Relaxed point defects in MgSiAs2 (I-42d)

Each is one defect in a periodic cell, named by the atoms that it adds and removes. Nearby atoms may have rearranged, and its site needn't be the most stable one. Unless it was free, the lattice is the bulk crystal's, which may come from another functional.

One interstitial Si atom (As24Mg12Si13, charge +4), relaxed in r2SCAN+rVV10:
49
Lattice="-8.8616 2.9539 -5.3166 -2.9539 8.8616 5.3166 2.9539 8.8616 -5.3166" pbc="T T T"
Mg -5.871 11.855 -10.553
Mg -5.845 8.92 -7.913
As -7.328 7.193 -6.635
As -4.429 10.644 -6.609
As -7.403 13.139 -6.626
Mg -2.935 8.936 -5.385
Si -5.902 5.937 -5.274
Mg -8.841 8.856 -5.316
Si -5.926 11.882 -5.324
Mg -8.681 14.776 -5.137
As -7.143 4.47 -3.951
As -4.622 7.49 -4.05
As -1.231 10.324 -4.012
As -7.215 10.416 -4.024
As -4.671 13.357 -3.999
As 1.337 7.448 -3.882
As -7.106 16.334 -3.911
Mg -2.949 11.837 -2.966
Si -5.984 8.903 -2.794
Mg -3.075 5.974 -2.687
Si -5.901 2.983 -2.645
Mg -8.787 5.928 -2.588
Si 0.009 8.912 -2.634
Mg -8.803 11.788 -2.553
Si -5.864 14.821 -2.633
As -4.362 4.202 -1.356
As -1.438 7.541 -1.385
As -1.498 1.626 -1.289
As -7.299 7.7 -1.298
As -10.417 10.098 -1.297
As -7.389 13.584 -1.334
As -4.397 16.069 -1.295
As -4.425 10.102 -1.189
As -1.452 13.49 -1.177
Si -2.937 11.782 -0.193
Mg -5.905 5.854 -0.092
Si -2.925 2.947 0.006
Si -2.98 8.618 -0.005
Si -8.839 8.905 0.003
Si -2.883 14.953 0.046
Mg -6.085 11.86 0.074
As -1.597 4.363 1.318
As -1.819 10.318 1.309
As -4.078 13.249 1.294
As -4.271 7.247 1.363
As -7.615 10.332 1.39
Si -2.841 5.84 2.561
Mg -5.892 8.845 2.622
Si -2.954 11.792 2.872

One interstitial Si atom (As24Mg12Si13, charge +3, atomic moments summing to 0.5 μB), relaxed in r2SCAN+rVV10:
49
Lattice="-8.8616 2.9539 -5.3166 -2.9539 8.8616 5.3166 2.9539 8.8616 -5.3166" pbc="T T T"
Mg -5.866 11.842 -10.567
Mg -5.863 8.901 -7.926
Mg -5.879 14.769 -7.938
As -7.323 7.197 -6.598
As -4.422 10.604 -6.618
As -7.402 13.1 -6.635
Si -5.892 5.918 -5.265
Mg -8.847 8.863 -5.295
Mg -2.951 8.904 -5.349
Si -5.911 11.856 -5.328
Mg -8.725 14.798 -5.238
As -4.633 7.455 -4.005
As -1.232 10.317 -4.017
As -7.185 10.388 -4.009
As -4.672 13.35 -4.009
As -7.142 4.454 -3.946
As 1.33 7.418 -3.925
As -7.14 16.313 -3.936
Mg -2.943 11.84 -2.926
Si -5.993 8.858 -2.733
Si 0.012 8.883 -2.659
Si -5.879 14.814 -2.65
Si -5.896 2.966 -2.641
Mg -3.064 5.959 -2.636
Mg -8.758 11.801 -2.559
As -1.436 7.551 -1.372
As -1.493 1.655 -1.263
As -4.399 4.206 -1.323
As -7.372 7.64 -1.312
As -4.376 10.126 -1.33
As -10.352 10.15 -1.306
As -1.485 13.507 -1.311
As -7.356 13.571 -1.308
As -4.414 16.071 -1.312
Mg -5.912 5.893 -0.056
Si -2.94 11.801 -0.115
Si -2.939 2.967 0.024
Si -2.967 8.701 -0.032
Si -8.847 8.895 0.004
Mg -6.013 11.819 0.035
Si -2.895 14.912 0.003
As -1.634 4.406 1.337
As -4.251 7.325 1.346
As -7.598 10.333 1.371
As -1.761 10.317 1.369
As -4.117 13.293 1.368
Si -2.85 5.923 2.594
Mg -5.89 8.867 2.649
Si -2.941 11.806 2.88

As in place of one Mg atom (As25Mg11Si12, charge +3), relaxed in r2SCAN+rVV10:
48
Lattice="-8.8616 2.9539 -5.3166 -2.9539 8.8616 5.3166 2.9539 8.8616 -5.3166" pbc="T T T"
Mg -5.838 8.817 -7.882
Si -2.968 11.704 -7.924
Mg -6 14.821 -7.929
As -7.418 7.154 -6.632
As -7.363 13.093 -6.605
As -4.432 10.508 -6.544
Si -5.931 5.872 -5.389
Si -5.907 11.827 -5.281
Mg -8.845 14.813 -5.341
Mg -3.022 8.765 -5.18
Si -0.025 11.802 -5.236
Si -5.933 17.757 -5.225
As -7.256 4.395 -3.952
As 1.353 7.384 -3.962
As -7.197 10.327 -4.013
As -1.273 10.304 -3.977
As -4.619 13.317 -4
As -7.188 16.252 -3.963
As -4.782 7.248 -3.869
Mg -2.93 5.893 -2.664
Si -5.968 8.887 -2.651
Mg -2.962 11.822 -2.688
Mg -8.808 11.898 -2.737
Si -5.891 14.777 -2.671
Mg -3.009 17.634 -2.716
Si 0.038 8.93 -2.643
As -4.381 4.16 -1.37
As -1.451 7.595 -1.396
As -4.437 10.133 -1.368
As -10.36 10.211 -1.359
As -1.463 13.513 -1.374
As -1.468 1.627 -1.35
As -7.486 7.681 -1.333
As -7.36 13.5 -1.338
As -4.466 16.047 -1.281
Mg -5.929 5.915 -0.083
Si -2.932 8.884 -0.078
Si -2.921 14.769 -0.081
Mg -0.019 5.924 -0.028
Mg -5.85 11.859 -0.018
As -0.005 17.715 -0.005
As -4.234 7.415 1.224
As -1.69 4.476 1.322
As -1.652 10.336 1.252
As -7.566 10.382 1.321
As -4.149 13.335 1.357
Si -3.041 5.944 2.587
Si -2.867 11.783 2.602

As in place of one Mg atom (As25Mg11Si12, charge +1), relaxed in r2SCAN+rVV10:
48
Lattice="-8.8616 2.9539 -5.3166 -2.9539 8.8616 5.3166 2.9539 8.8616 -5.3166" pbc="T T T"
Si -3.001 11.74 -7.996
Mg -6.009 14.771 -7.997
Mg -5.83 8.842 -7.947
As -7.396 7.177 -6.682
As -4.433 10.535 -6.591
As -7.391 13.105 -6.58
Si -5.962 5.868 -5.381
Mg -2.971 8.825 -5.264
Si -5.91 11.814 -5.283
Mg -8.878 14.787 -5.253
Mg -2.967 14.769 -5.257
Si -5.825 17.636 -5.291
As -7.304 4.358 -4.02
As -4.707 7.312 -4.003
As 1.354 7.424 -3.951
As -7.186 10.311 -3.996
As -1.281 10.369 -3.999
As -7.139 16.224 -3.961
As -4.632 13.267 -3.935
Mg -2.96 5.913 -2.691
Si -5.926 8.825 -2.674
Si 0.025 8.946 -2.669
Mg -8.837 11.818 -2.682
Mg -2.952 11.802 -2.607
Si -5.891 14.754 -2.634
As -4.531 4.278 -1.405
As -7.374 7.515 -1.362
As -1.465 7.616 -1.392
As -1.585 1.832 -1.325
As -10.206 10.048 -1.307
As -4.45 10.089 -1.33
As -7.384 13.486 -1.325
As -1.442 13.52 -1.323
As -4.423 16.06 -1.319
Si -3.065 3.065 -0.013
Mg -0.007 5.926 -0.047
Si -2.945 8.854 -0.015
Mg -5.88 11.826 -0.004
Si -2.907 14.811 -0.042
As -1.71 4.474 1.289
As -7.573 10.334 1.314
As -4.181 13.349 1.304
As -4.2 7.403 1.354
As -1.705 10.327 1.35
Si -2.97 11.836 2.632
Si -2.933 5.925 2.663
Mg -5.9 8.889 2.669
As -2.963 8.83 5.136

As in place of one Mg atom (As25Mg11Si12, charge +2, atomic moments summing to 0.5 μB), relaxed in r2SCAN+rVV10:
48
Lattice="-8.8616 2.9539 -5.3166 -2.9539 8.8616 5.3166 2.9539 8.8616 -5.3166" pbc="T T T"
Si -2.983 11.728 -7.958
Mg -5.837 8.831 -7.903
Mg -6 14.795 -7.947
As -7.409 7.16 -6.652
As -4.431 10.53 -6.566
As -7.377 13.095 -6.586
Si -5.944 5.875 -5.371
Si -5.909 11.82 -5.274
Si -0.059 11.86 -5.28
Mg -8.861 14.796 -5.292
Mg -2.977 14.764 -5.337
Si -5.889 17.7 -5.257
Mg -2.989 8.807 -5.227
As -7.273 4.387 -3.969
As 1.355 7.401 -3.951
As -7.194 10.318 -4
As -1.272 10.34 -3.983
As -4.625 13.292 -3.962
As -7.17 16.24 -3.957
As -4.729 7.297 -3.943
Mg -2.945 5.904 -2.683
Si -5.944 8.856 -2.663
Si 0.033 8.936 -2.653
Mg -8.818 11.867 -2.712
Si -5.892 14.767 -2.651
Mg -2.986 17.671 -2.706
Mg -2.957 11.811 -2.641
As -1.549 1.731 -1.372
As -4.449 4.215 -1.384
As -1.458 7.604 -1.396
As -10.28 10.122 -1.357
As -7.431 7.607 -1.344
As -4.444 10.11 -1.346
As -7.374 13.5 -1.327
As -1.452 13.514 -1.344
As -4.444 16.053 -1.299
Si -2.913 14.792 -0.058
Mg -0.012 5.926 -0.04
Si -2.94 8.864 -0.049
Mg -5.869 11.842 -0.014
As -1.687 4.468 1.307
As -4.218 7.395 1.276
As -1.681 10.328 1.299
As -7.576 10.361 1.314
As -4.168 13.339 1.324
Si -2.993 5.924 2.618
Si -2.917 11.811 2.611
As -2.96 8.851 5.23

Mg in place of one As atom (As23Mg13Si12, charge +1), loosely relaxed in r2SCAN+rVV10:
48
Lattice="-8.8616 2.9539 -5.3166 -2.9539 8.8616 5.3166 2.9539 8.8616 -5.3166" pbc="T T T"
Mg -5.811 8.972 -8.007
Si -3.191 11.93 -7.686
As -7.444 7.384 -6.798
As -7.201 13.042 -6.7
As -4.38 10.414 -6.388
Si -6.182 6.026 -5.37
Mg -8.726 14.764 -5.426
Si -5.837 17.664 -5.28
Si -5.893 11.741 -5.22
Si 0.042 11.819 -5.229
Mg -2.901 8.729 -5.13
Mg -2.893 14.777 -5.132
As -4.751 7.3 -3.961
As 1.296 7.401 -4.022
As -7.166 16.258 -3.984
As -7.202 10.297 -3.926
As -1.232 10.336 -3.927
As -4.638 13.258 -3.896
Mg -8.37 5.547 -2.852
Mg -8.788 11.94 -2.8
Si -5.893 14.803 -2.652
Mg -3.009 5.889 -2.649
Si -5.897 8.831 -2.619
Si 0.063 8.876 -2.649
Mg -2.931 11.802 -2.584
As -4.379 16.097 -1.357
As -1.415 1.787 -1.322
As -7.32 7.507 -1.303
As -1.496 7.63 -1.349
As -10.144 10.148 -1.345
As -4.47 10.128 -1.263
As -1.41 13.539 -1.31
As -7.489 13.655 -1.311
As -4.408 4.223 -1.218
Mg -0.703 17.089 -0.934
Mg -5.994 11.892 -0.083
Mg -0.059 5.94 0.014
Si -2.921 8.917 0.024
Si -2.951 14.788 -0.004
Mg -9.623 12.344 0.388
As -4.288 13.323 1.247
As -1.653 10.447 1.274
As -7.755 10.531 1.329
As -1.519 4.309 1.438
As -4.121 7.46 1.496
Mg -6.019 9.091 2.588
Si -2.959 11.923 2.58
Si -2.824 5.86 2.669

Mg in place of one As atom (As23Mg13Si12, charge +3), loosely relaxed in r2SCAN+rVV10:
48
Lattice="-8.8616 2.9539 -5.3166 -2.9539 8.8616 5.3166 2.9539 8.8616 -5.3166" pbc="T T T"
Mg -5.798 11.838 -10.348
Mg -5.835 8.765 -8.208
Si -3.047 11.708 -7.962
Mg -6.549 15.309 -7.196
As -7.523 7.24 -6.809
As -4.481 10.384 -6.667
As -7.366 12.944 -6.739
Si -5.809 6.187 -5.757
Mg -2.841 8.818 -5.371
Si -5.924 11.712 -5.37
Si 0.064 11.82 -5.249
Mg -2.85 14.689 -5.125
As -7.107 16.096 -4.22
As -4.667 7.31 -4.058
As 1.218 7.312 -4.014
As -7.224 10.302 -4.033
As -1.242 10.323 -4.011
As -4.625 13.157 -4.048
Mg -6.518 5.465 -3.072
Si -5.886 8.897 -2.762
Si -5.85 14.693 -2.795
Mg -2.941 5.779 -2.701
Si -0.05 8.783 -2.708
Mg -8.924 11.747 -2.721
Mg -2.919 11.774 -2.666
Mg -2.923 17.779 -2.517
As -7.447 13.499 -1.498
As -1.584 7.569 -1.407
As -4.458 10.126 -1.382
As -1.441 13.479 -1.359
As -4.435 15.95 -1.399
As -4.473 4.133 -1.326
As -7.192 7.544 -1.335
As -1.353 1.689 -1.18
As -10.306 10.154 -1.225
Mg -0.061 5.971 -0.069
Si -3.032 8.829 -0.052
Mg -0.11 11.636 -0.054
Mg -5.991 11.81 -0.109
Si -2.967 14.685 -0.061
Si -8.78 8.853 -0.014
As -4.27 13.206 1.23
As -1.738 10.243 1.292
As -7.563 10.337 1.347
As -1.679 4.529 1.352
As -4.262 7.458 1.4
Si -3.01 11.731 2.551
Si -2.976 6 2.694

Mg in place of one As atom (As23Mg13Si12, charge +5), relaxed in r2SCAN+rVV10:
48
Lattice="-8.8616 2.9539 -5.3166 -2.9539 8.8616 5.3166 2.9539 8.8616 -5.3166" pbc="T T T"
Mg -5.835 8.75 -8.007
Mg -6.151 15.007 -7.749
Si -2.64 11.403 -7.455
As -7.597 7.181 -6.719
As -4.471 10.451 -6.568
As -7.307 13.022 -6.649
Si -5.833 6.222 -5.715
Mg -8.819 14.735 -5.355
Si -5.863 11.84 -5.238
Mg -2.995 14.819 -5.191
Mg -2.929 8.799 -5.053
As -7.167 10.277 -4.115
As -7.107 16.197 -4.034
As -4.776 7.186 -3.94
As -1.167 10.365 -3.941
As -4.55 13.224 -3.878
As 1.176 7.229 -3.787
Mg -8.923 11.764 -3.012
Mg -2.922 5.799 -2.697
Si -5.959 8.854 -2.736
Si -5.756 14.828 -2.712
Si -0.012 8.85 -2.597
Mg -2.786 11.828 -2.556
Mg -2.955 17.788 -2.495
As -7.502 13.548 -1.608
As -4.442 10.103 -1.49
As -1.612 7.631 -1.407
As -7.345 7.628 -1.303
As -1.453 1.788 -1.235
As -4.431 4.258 -1.174
As -10.244 10.285 -1.229
As -1.383 13.602 -1.244
As -4.459 16.06 -1.221
Mg -5.822 11.888 -0.297
Mg -0.081 6.036 -0.129
Si -3.068 8.873 -0.068
Mg -0.446 17.473 -0.086
Si -8.823 8.863 0.036
Si -2.98 14.733 0.04
Si -2.877 3.039 0.147
Mg -9 12.26 0.144
As -1.745 10.339 1.168
As -4.291 13.213 1.239
As -7.523 10.446 1.31
As -1.665 4.645 1.37
As -4.3 7.498 1.385
Si -3.013 11.729 2.515
Si -3.008 6.072 2.696

Mg in place of one As atom (As23Mg13Si12, charge -1), loosely relaxed in r2SCAN+rVV10:
48
Lattice="-8.8616 2.9539 -5.3166 -2.9539 8.8616 5.3166 2.9539 8.8616 -5.3166" pbc="T T T"
Mg -5.842 8.954 -8.061
Si -3.203 11.967 -7.628
As -7.406 7.368 -6.749
As -7.199 13.025 -6.749
As -4.439 10.406 -6.414
Si -6.048 6.125 -5.251
Mg 2.691 8.945 -5.32
Mg -2.963 14.772 -5.312
Mg -2.848 8.795 -5.208
Si -5.948 11.736 -5.227
Mg -6.444 3.606 -4.827
As -7.213 16.225 -4.053
As 1.219 7.335 -4.045
As -4.649 13.26 -3.967
As -4.608 7.449 -3.904
As -7.245 10.329 -3.872
As -1.19 10.311 -3.949
Mg -8.252 5.24 -3.092
Mg -2.951 11.775 -2.665
Mg -8.894 11.898 -2.668
Si -5.928 14.778 -2.708
Mg -2.992 5.889 -2.591
Si 0.055 8.813 -2.644
Si -5.908 8.867 -2.591
As -1.514 1.742 -1.513
As -7.427 7.522 -1.41
As -1.475 13.513 -1.391
As -4.421 16.081 -1.434
As -1.472 7.616 -1.295
As -10.412 10.198 -1.285
As -7.462 13.659 -1.271
As -4.381 4.165 -1.193
As -4.473 10.164 -1.242
Mg 0.087 11.788 -0.203
Si -8.902 8.851 -0.054
Si -2.989 14.776 -0.085
Si -2.941 8.897 0.016
Mg -6.003 11.864 0.031
Si -2.848 2.932 0.053
Mg -0.057 5.888 0.083
As -4.162 7.357 1.299
As -1.643 10.427 1.263
As -4.269 13.332 1.268
As -7.81 10.468 1.363
As -1.497 4.237 1.493
Mg -5.926 8.921 2.479
Si -2.867 5.851 2.609
Si -2.93 11.914 2.59

Mg in place of one As atom (As23Mg13Si12, charge -3), loosely relaxed in r2SCAN+rVV10:
48
Lattice="-8.8616 2.9539 -5.3166 -2.9539 8.8616 5.3166 2.9539 8.8616 -5.3166" pbc="T T T"
Mg -5.759 12.022 -10.027
Mg -5.886 8.723 -7.955
Si -3.513 11.938 -7.96
As -7.228 13.003 -6.781
As -7.495 7.22 -6.656
As -4.448 10.325 -6.513
Mg -8.731 14.781 -5.487
Si -5.891 11.69 -5.324
Mg -3.013 8.62 -5.197
Si -6.906 5.954 -4.718
As -4.502 13.254 -4.194
As -1.195 10.226 -4.057
As -4.91 7.215 -3.979
As 1.288 7.292 -3.986
As -7.232 10.307 -3.973
As -7.096 16.213 -4.036
Mg -2.843 11.812 -2.789
Mg -8.797 11.952 -2.773
Si -5.755 14.661 -2.801
Mg -3.104 5.825 -2.653
Mg -8.64 5.996 -2.738
Si 0.025 8.773 -2.681
Si -5.902 8.855 -2.652
As -4.413 3.985 -1.39
As -1.534 7.572 -1.361
As -4.39 10.185 -1.409
As -1.442 13.548 -1.371
As -7.327 13.708 -1.425
As -4.387 16.019 -1.396
As -1.285 1.573 -1.219
As -7.344 7.692 -1.203
As -10.363 10.381 -1.152
Mg -5.736 5.858 -0.2
Mg -5.913 11.872 -0.18
Si -2.843 2.938 -0.02
Mg -0.096 5.863 0.026
Si -2.954 8.914 -0.049
Si -8.854 8.981 0.05
Si -2.96 14.733 -0.022
Mg -8.892 12.48 0.17
As -1.656 10.432 1.208
As -4.242 7.45 1.286
As -4.29 13.277 1.29
As -1.706 4.462 1.501
As -7.699 10.502 1.456
Si -2.973 11.829 2.646
Si -2.919 6.052 2.683
Mg -5.873 8.969 2.687

Mg in place of one As atom (As23Mg13Si12, charge +2, atomic moments summing to 0.5 μB), loosely relaxed in r2SCAN+rVV10:
48
Lattice="-8.8616 2.9539 -5.3166 -2.9539 8.8616 5.3166 2.9539 8.8616 -5.3166" pbc="T T T"
Mg -5.845 8.837 -8.29
Si -3.04 11.687 -7.906
Mg -6.551 15.319 -7.119
As -7.444 7.309 -6.931
As -7.352 12.932 -6.736
As -4.471 10.343 -6.635
Si -6.033 6.007 -5.636
Si -5.927 11.679 -5.353
Mg -2.872 8.755 -5.32
Si 0.069 11.81 -5.223
Mg -8.654 3.1 -5.069
Mg -2.847 14.662 -5.121
As -7.11 16.111 -4.226
As -4.71 7.278 -4.088
As 1.245 7.414 -4.115
As -7.239 10.271 -4.025
As -1.268 10.324 -3.997
As -4.652 13.159 -4.034
Mg -6.571 5.4 -3.085
Si -5.871 8.858 -2.772
Si -5.901 14.688 -2.772
Mg -2.981 5.811 -2.726
Si -0.043 8.787 -2.724
Mg -8.9 11.767 -2.726
Mg -2.941 11.782 -2.654
Mg -2.887 17.782 -2.514
As -7.469 13.509 -1.458
As -1.559 7.553 -1.405
As -4.461 10.106 -1.377
As -1.438 13.489 -1.365
As -4.436 15.968 -1.431
As -4.437 4.122 -1.314
As -7.182 7.533 -1.323
As -1.337 1.729 -1.199
As -10.28 10.161 -1.218
Mg -0.027 5.898 -0.108
Si -3.011 8.826 -0.053
Mg -5.999 11.815 -0.125
Si -2.959 14.727 -0.083
Si -8.753 8.853 -0.004
Mg -0.122 11.632 -0.046
As -4.28 13.253 1.194
As -1.757 10.261 1.313
As -1.647 4.502 1.382
As -4.241 7.439 1.391
As -7.547 10.339 1.369
Si -3.012 11.818 2.547
Si -2.946 5.997 2.698

Mg in place of one As atom (As23Mg13Si12, charge +4, atomic moments summing to 0.4 μB), relaxed in r2SCAN+rVV10:
48
Lattice="-8.8616 2.9539 -5.3166 -2.9539 8.8616 5.3166 2.9539 8.8616 -5.3166" pbc="T T T"
Mg -5.836 8.773 -8.013
Mg -6.067 14.925 -7.857
Si -2.709 11.47 -7.564
As -7.531 7.225 -6.754
As -7.316 13.042 -6.661
As -4.48 10.466 -6.575
Si -5.95 6.09 -5.55
Mg -8.824 14.751 -5.354
Si -5.867 17.689 -5.297
Si -5.882 11.838 -5.249
Mg -2.979 14.801 -5.208
Mg -2.916 8.818 -5.124
As -7.177 10.29 -4.087
As -4.743 7.268 -3.977
As -1.193 10.374 -3.953
As -7.12 16.2 -4.021
As -4.575 13.235 -3.893
As 1.188 7.264 -3.821
Mg -8.892 11.802 -2.94
Mg -2.948 5.848 -2.71
Si -5.939 8.863 -2.723
Si -5.806 14.803 -2.689
Si -0.015 8.861 -2.613
Mg -2.826 11.828 -2.567
Mg -2.932 17.758 -2.518
As -7.5 13.554 -1.518
As -1.59 7.637 -1.395
As -4.448 10.115 -1.44
As -1.454 1.784 -1.261
As -7.343 7.599 -1.33
As -1.4 13.59 -1.26
As -4.432 4.254 -1.223
As -10.235 10.255 -1.238
As -4.451 16.051 -1.25
Mg -5.853 11.885 -0.244
Mg -0.068 6.008 -0.124
Mg -0.394 17.507 -0.094
Si -3.041 8.883 -0.047
Si -2.978 14.741 0.036
Si -2.891 3.027 0.113
Mg -9.058 12.263 0.287
As -1.732 10.352 1.208
As -7.504 10.379 1.303
As -4.291 13.238 1.255
As -1.661 4.6 1.359
As -4.267 7.469 1.377
Si -2.997 11.775 2.545
Si -2.981 6.044 2.702

Mg in place of one Si atom (As24Mg13Si11, charge -2), relaxed in r2SCAN+rVV10:
48
Lattice="-8.8616 2.9539 -5.3166 -2.9539 8.8616 5.3166 2.9539 8.8616 -5.3166" pbc="T T T"
Mg -5.924 11.805 -10.571
Mg -5.865 8.871 -8.054
Mg -5.965 14.736 -7.996
As -4.36 10.526 -6.848
As -7.39 7.193 -6.686
As -7.534 13.175 -6.718
Si -5.917 5.914 -5.351
Mg -3.071 8.938 -5.369
Mg -8.857 8.881 -5.317
Mg -5.909 11.82 -5.333
Si -0.042 11.838 -5.32
Mg -8.851 14.763 -5.273
Si -5.862 17.675 -5.314
Mg -2.942 14.672 -5.208
As -7.145 4.425 -4.012
As -4.657 7.379 -4.009
As -1.386 10.387 -4.046
As -7.116 16.212 -3.984
As 1.21 7.435 -3.923
As -7.233 10.206 -3.895
As -4.558 13.315 -3.803
Si -5.843 2.888 -2.759
Mg -2.952 5.914 -2.701
Si -0.092 8.977 -2.68
Si -5.986 8.765 -2.64
Mg -8.839 11.742 -2.637
Si -5.811 14.804 -2.626
Si 0.015 14.76 -2.621
Mg -2.97 17.737 -2.633
Mg -2.924 11.849 -2.54
As -4.428 4.219 -1.385
As -4.417 10.027 -1.36
As -7.392 13.553 -1.384
As -1.48 1.702 -1.296
As -7.374 7.463 -1.266
As -1.49 7.604 -1.345
As -10.339 10.108 -1.256
As -1.441 13.544 -1.219
As -4.453 16.108 -1.22
Mg -5.858 11.832 -0.18
Si -2.97 8.817 0.024
Si -2.958 14.823 0.037
As -7.476 10.348 1.203
As -1.7 4.459 1.297
As -4.232 13.269 1.288
As -4.232 7.363 1.385
As -1.685 10.299 1.354
Si -2.962 11.8 2.643

Mg in place of one Si atom (As24Mg13Si11, charge -1, atomic moments summing to 0.5 μB), relaxed in r2SCAN+rVV10:
48
Lattice="-8.8616 2.9539 -5.3166 -2.9539 8.8616 5.3166 2.9539 8.8616 -5.3166" pbc="T T T"
Mg -5.92 11.806 -10.584
Mg -5.908 8.849 -8.064
As -4.364 10.523 -6.885
As -7.529 13.193 -6.785
As -7.394 7.187 -6.677
Si -5.908 5.919 -5.354
Mg -3.074 8.939 -5.353
Mg -5.908 11.808 -5.313
Si -0.036 11.831 -5.327
Mg -8.86 14.747 -5.24
Mg -2.921 14.692 -5.214
As -7.13 4.414 -4.034
As -4.659 7.387 -4.009
As -1.387 10.408 -4.03
As -7.105 16.211 -3.981
As 1.211 7.434 -3.943
As -7.256 10.211 -3.896
As -4.574 13.355 -3.832
Si -5.823 2.898 -2.775
Mg -8.853 5.882 -2.712
Mg -2.958 5.911 -2.706
Si -0.11 8.936 -2.693
Si -5.979 8.78 -2.642
Mg -8.847 11.745 -2.619
Si -5.819 14.818 -2.595
Si 0.015 14.755 -2.607
Mg -2.953 17.727 -2.634
Mg -2.948 11.855 -2.545
As -4.431 4.223 -1.378
As -4.422 10.04 -1.357
As -7.388 13.551 -1.376
As -1.479 1.693 -1.295
As -7.369 7.479 -1.27
As -1.498 7.591 -1.335
As -10.34 10.099 -1.248
As -1.455 13.532 -1.223
As -4.445 16.122 -1.214
Mg -5.858 11.838 -0.159
Mg -0.005 5.906 0.007
Si -8.811 8.822 0.006
Si -2.967 8.825 0.024
Si -2.967 14.816 0.039
As -7.464 10.336 1.212
As -1.713 4.445 1.315
As -4.228 13.269 1.299
As -4.216 7.362 1.382
As -1.691 10.293 1.371
Si -2.966 11.8 2.652

Si in place of one Mg atom (As24Mg11Si13, charge +2), relaxed in r2SCAN+rVV10:
48
Lattice="-8.8616 2.9539 -5.3166 -2.9539 8.8616 5.3166 2.9539 8.8616 -5.3166" pbc="T T T"
Mg -5.973 14.803 -7.959
Mg -5.869 8.851 -7.898
Si -2.985 11.718 -7.945
As -7.41 7.149 -6.642
As -7.36 13.098 -6.604
As -4.427 10.512 -6.544
Si -5.958 5.854 -5.358
Si -5.907 11.826 -5.278
Si -0.005 11.787 -5.266
Mg -8.839 14.817 -5.335
Si -5.953 17.777 -5.252
Mg -3.013 8.77 -5.19
As -7.317 4.325 -4.003
As 1.412 7.464 -4.018
As -7.199 10.327 -4.003
As -1.267 10.314 -3.977
As -4.631 13.321 -3.986
As -7.192 16.271 -3.954
As -4.759 7.262 -3.896
Mg -2.937 5.879 -2.666
Si -5.961 8.868 -2.656
Si 0.053 8.924 -2.657
Mg -2.962 11.824 -2.684
Mg -8.831 11.866 -2.707
Si -5.899 14.786 -2.657
Mg -2.984 17.664 -2.7
As -4.402 4.164 -1.365
As -1.443 7.592 -1.406
As -4.435 10.124 -1.369
As -1.465 13.517 -1.369
As -1.4 1.573 -1.301
As -7.487 7.668 -1.335
As -10.435 10.264 -1.31
As -7.375 13.502 -1.33
As -4.445 16.049 -1.282
Mg -5.936 5.915 -0.077
Si -2.926 8.874 -0.078
Mg -0.015 5.916 -0.03
Mg -5.854 11.854 -0.017
Si -2.899 14.785 -0.049
As -4.238 7.411 1.223
As -1.693 4.473 1.324
As -1.644 10.332 1.251
As -7.573 10.373 1.321
As -4.147 13.319 1.353
Si -3.032 5.958 2.6
Si -2.877 11.765 2.616
Si -2.961 8.859 5.306

As in place of one Si atom (As49Mg24Si23, charge +1), relaxed in r2SCAN+rVV10:
96
Lattice="-5.9077 5.9077 -10.6332 -8.8616 -8.8616 -5.3166 -8.8616 8.8616 5.3166" pbc="T T T"
As -13.07 -1.482 -14.65
Mg -14.718 0.029 -13.342
As -13.257 -4.275 -12.037
As -19.201 1.69 -11.964
As -13.289 1.696 -11.964
Mg -11.797 0.026 -10.656
Si -8.866 2.947 -10.65
Si -14.766 2.957 -10.634
Mg -17.724 5.908 -10.629
Mg -11.815 5.901 -10.632
As -10.115 -4.428 -9.307
As -16.031 1.47 -9.316
As -10.122 1.483 -9.302
As -19.414 4.413 -9.295
As -13.507 4.431 -9.301
As -7.603 4.432 -9.33
As -16.03 7.381 -9.306
As -10.125 7.395 -9.294
As -13.451 -1.452 -9.228
Si -8.86 0.001 -7.98
Mg -5.949 2.919 -8.028
Mg -17.711 2.95 -7.971
Mg -11.809 2.962 -7.983
Si -20.652 5.935 -8
Si -14.768 5.91 -7.972
Si -8.882 5.878 -7.999
Mg -17.717 8.86 -7.98
Mg -11.824 8.866 -7.969
Mg -11.779 -3.001 -7.926
Si -14.792 0.022 -7.947
As -10.336 -7.17 -6.654
As -13.276 1.267 -6.656
As -7.413 7.224 -6.722
As -16.237 -1.259 -6.618
As -10.338 -1.257 -6.648
As -7.381 1.26 -6.649
As -16.242 4.642 -6.646
As -10.329 4.638 -6.632
As -19.201 7.176 -6.642
As -13.287 7.17 -6.648
As -16.241 10.545 -6.646
Si -11.803 -5.915 -5.314
Mg -8.861 -2.951 -5.315
Si -11.815 -0.004 -5.313
Si -5.907 -0.006 -5.321
Mg -20.645 2.934 -5.294
Mg -8.877 2.921 -5.333
Mg -14.769 2.954 -5.317
Si -17.717 5.91 -5.321
Si -11.819 5.905 -5.317
As -5.905 5.906 -5.32
Mg -14.766 8.856 -5.318
Mg -8.888 8.875 -5.294
Si -11.82 11.816 -5.325
As -10.556 -4.433 -3.98
As -13.075 -1.478 -3.984
As -7.171 -1.474 -3.988
As -16.457 1.479 -3.984
As -10.554 1.468 -3.98
As -4.643 1.479 -3.997
As -13.074 4.425 -3.99
As -16.459 7.384 -3.988
As -10.559 7.381 -3.986
As -13.07 10.338 -3.99
As -7.224 4.403 -3.914
Si -11.816 -2.952 -2.651
Si -5.904 -2.95 -2.663
Mg -14.767 0.002 -2.658
Mg -8.866 -0.011 -2.656
Mg -2.952 -0.004 -2.661
Si -17.715 2.958 -2.657
Si -11.814 2.951 -2.658
Mg -14.765 5.908 -2.663
Si -11.814 8.864 -2.652
Si -5.88 2.933 -2.632
Mg -8.893 5.956 -2.605
As -10.343 -1.693 -1.322
As -4.432 -1.688 -1.335
As -13.287 1.689 -1.329
As -7.392 1.688 -1.333
As -16.247 4.228 -1.332
As -10.333 4.212 -1.334
As -4.434 4.213 -1.305
As -13.288 7.596 -1.33
As -10.327 10.125 -1.336
Si -14.763 2.965 -0.016
Si -8.862 2.955 0.005
Mg -11.817 5.902 0
Mg -5.909 5.905 0.026
Si -8.866 8.867 0.012
As -13.506 4.425 1.332
As -7.605 4.429 1.334
As -10.129 7.38 1.325
Si -8.865 5.909 2.659
As -7.383 7.171 3.979
Mg -8.859 8.859 5.294
